Relaxed crystal structures

Na2Be2O3 (P21/c), relaxed in r2SCAN:
{"group": "P2_1/c", "cell": {"a": 4.892, "b": 5.213, "c": 5.32, "beta": 113.14}, "sites": [["Na", "4e", 0.1886, 0.1244, 0.428], ["Be", "4e", 0.3313, 0.6019, 0.5708], ["O", "2a", 0, 0, 0], ["O", "4e", 0.4115, 0.6478, 0.2928]]}

KNaSc2O4 (R-3m), relaxed in r2SCAN:
{"group": "R-3m", "cell": {"a": 3.185, "c": 34.5}, "sites": [["Na", "3a", 0, 0, 0], ["K", "3b", 0, 0, 0.5], ["Sc", "6c", 0, 0, 0.2555], ["O", "6c", 0, 0, 0.1096], ["O", "6c", 0, 0, 0.3795]]}

NaScO2 (Fd-3m), relaxed in r2SCAN:
{"group": "Fd-3m", "origin": 2, "cell": {"a": 9.023}, "sites": [["Na", "16c", 0, 0, 0], ["Sc", "16d", 0.5, 0.5, 0.5], ["O", "32e", 0.2639, 0.2639, 0.2639]]}
